Relaxed point defects in IrV4 (I4/m)

Each is one defect in a periodic cell, named by the atoms that it adds and removes. Nearby atoms may have rearranged, and its site needn't be the most stable one. Unless it was free, the lattice is the bulk crystal's, which may come from another functional.

One V vacancy (Ir12V47), relaxed in r2SCAN:
59
Lattice="-6.663 6.663 0 -6.663 -6.663 0 6.663 0 8.9331" pbc="T T T"
V -8.002 -2.609 0
V -10.685 -1.276 0
V -4.004 -1.338 0
Ir -13.315 0.005 0
Ir -6.654 -0.013 0
V -9.29 1.344 0
V -2.629 1.301 0
V -5.357 2.642 0
V -7.955 4.026 0
V -7.303 -4.599 1.427
V -11.292 0.751 1.445
Ir -3.32 -3.326 1.494
V -5.951 -2.078 1.467
V -8.7 -0.681 1.492
V -2.029 -0.672 1.488
V -4.633 0.684 1.49
V -7.342 2.026 1.493
Ir -3.33 3.332 1.489
V -5.966 4.632 1.491
V -5.345 -4.011 2.98
V -7.943 -2.646 2.962
V -1.32 -2.646 2.97
V -4.028 -1.302 2.973
Ir -6.661 -0.006 2.976
Ir 0.007 0.009 2.964
V -9.306 1.295 2.976
V -2.639 1.3 2.977
V -5.369 2.64 2.989
V -4.018 5.362 2.979
V -0.686 2.03 4.444
Ir -3.325 3.33 4.448
Ir -3.325 -3.333 4.485
V -5.967 -2.03 4.462
V 0.696 -2.03 4.471
V -8.69 -0.693 4.47
V -2.027 -0.693 4.463
V -4.627 0.687 4.482
V 2.036 0.687 4.452
V -7.349 2.03 4.489
V 1.294 2.64 5.945
V -2.639 -5.363 5.957
V -1.28 -2.646 5.972
V -4.018 -1.301 5.954
V 2.635 -1.302 5.96
Ir -6.656 0.009 5.969
Ir 0.002 -0.006 5.957
V -2.643 1.295 5.957
V -5.345 2.652 5.953
V -1.32 4.017 5.963
Ir -3.33 -3.331 7.444
V -2.037 -0.681 7.441
V 4.634 -0.672 7.445
V 2.03 0.684 7.443
V -0.679 2.026 7.44
Ir -3.32 3.337 7.439
V 0.697 4.632 7.442
V -0.64 -4.599 7.506
V 0.712 -2.078 7.466
V -4.629 0.751 7.488

One Ir vacancy (Ir11V48), relaxed in r2SCAN:
59
Lattice="-6.663 6.663 0 -6.663 -6.663 0 6.663 0 8.9331" pbc="T T T"
V -5.352 -3.984 0
V -7.949 -2.659 0
V -10.647 -1.311 0
V -4.004 -1.286 0
Ir -6.663 0 0
V -9.322 1.286 0
V -2.679 1.311 0
V -5.377 2.659 0
V -7.974 3.984 0
V -7.317 -4.715 1.449
V -1.948 -0.654 1.449
V -11.378 0.654 1.449
V -6.009 4.715 1.449
Ir -3.332 -3.332 1.491
V -5.978 -2.032 1.489
V -8.695 -0.685 1.489
V -4.631 0.685 1.489
V -7.348 2.032 1.489
Ir -3.332 3.332 1.491
V -5.369 -4.031 2.975
V -7.963 -2.649 2.97
V -1.294 -2.632 2.975
V -4.014 -1.3 2.97
Ir -6.663 0 2.969
Ir 0 0 3.013
V -9.312 1.3 2.97
V -2.632 1.294 2.975
V -5.364 2.649 2.97
V -4.031 5.369 2.975
Ir -3.332 -3.332 4.467
V -5.974 -2.04 4.461
V 0.689 -2.04 4.472
V -8.703 -0.689 4.461
V -2.04 -0.689 4.472
V -4.623 0.689 4.461
V 2.04 0.689 4.472
V -7.352 2.04 4.461
V -0.689 2.04 4.472
Ir -3.332 3.332 4.467
Ir -6.663 0 5.92
V -2.632 -5.369 5.958
V -1.3 -2.649 5.963
V -4.031 -1.294 5.958
V 2.649 -1.3 5.963
Ir 0 0 5.965
V -2.649 1.3 5.963
V -5.369 2.632 5.958
V 1.3 2.649 5.963
V -1.294 4.031 5.958
Ir -3.332 -3.332 7.442
V 0.685 -2.032 7.444
V -2.032 -0.685 7.444
V 2.032 0.685 7.444
V -0.685 2.032 7.444
Ir -3.332 3.332 7.442
V -0.654 -4.715 7.484
V 4.715 -0.654 7.484
V -4.715 0.654 7.484
V 0.654 4.715 7.484
